Hexagonal YIrP from first principles

YIrP was built from YRuP (P-62m; itself a constructed crystal) by replacing Ru by Ir.

Method
Our DFT code relaxed the cell in r2SCAN, with our DFT code's soft PAW datasets, plane waves to 500 eV, Gaussian smearing of 0.1 eV. A copy was also relaxed with PBEsol (our DFT code).

Computing times, on virtual CPUs of a shared AMD EPYC server
Method | k-points | One run
r2SCAN (our DFT code) | 6×6×9 | 59 s on 1 CPU
PBEsol (our DFT code) | 6×6×9 | 20 s on 1 CPU
MS-PBEl (VASP) | 6×6×9 | not given
r2SCAN+SOC (our DFT code) | 6×6×9 | 2.2 min on 16 CPUs
HSE06 (our DFT code) | 6×6×9 | 60 s on 8 CPUs
One run is the wall time to compute the 9-atom cell from scratch, at fixed geometry with those k-points, plus any analysis of its bands, orbitals and charges, which differs between methods.

The formation energy's elemental references include orthorhombic P. The resistivity is only the part that phonons cause in a perfect, ordered crystal, by the Boltzmann equation with harmonic phonons and no thermal expansion. In tests, half of 74 compounds measured 1.1 to 2 times r2SCAN's value, or 1.2 to 2.1 times PBEsol's, in part from their defects. A quarter measured more, carbides often several times as much, and a few about a third less than was computed. Spin-orbit coupling is left out, and can matter with Ir: in tests with Ta, W, Re, Ir and Pt, leaving it out put the resistivity 4 to 36% low. With a mean free path under about 3 nm a real metal's resistivity begins to saturate. That is left out, and may be why PBEsol puts titanium's and vanadium's about 25% high. The mean over directions is the inverse of the mean conductivity, and is near a polycrystal's value.

Structure
The crystal is hexagonal (P-62m). Its primitive cell in JSON:
{"lattice_angstrom": [[6.5647, 0.0, 0.0], [-3.2824, 5.6852, 0.0], [0.0, 0.0, 4.0923]], "species": ["P", "P", "P", "Y", "Y", "Y", "Ir", "Ir", "Ir"], "fractional": [[0.0, 0.0, 0.0], [0.6667, 0.3333, 0.5], [0.3333, 0.6667, 0.5], [0.0, 0.581, 0.0], [0.581, 0.0, 0.0], [0.419, 0.419, 0.0], [0.0, 0.2425, 0.5], [0.2425, 0.0, 0.5], [0.7575, 0.7575, 0.5]]}

Properties
Formation energy (eV/atom): r2SCAN gives −1.243, PBEsol gives −1.200
Volume per atom (Å³): r2SCAN gives 16.97, PBEsol gives 16.55
Resistivity from phonons at 300 K (mean over directions), in μΩ cm: PBEsol gives 117
Bulk modulus (GPa): PBEsol gives 177

It has no band gap in r2SCAN, and the states at the Fermi level are mainly Ir d and Y d. It has none in HSE06 either.

Stability
At 0 K, PBEsol finds no imaginary vibration in a supercell of 144 atoms.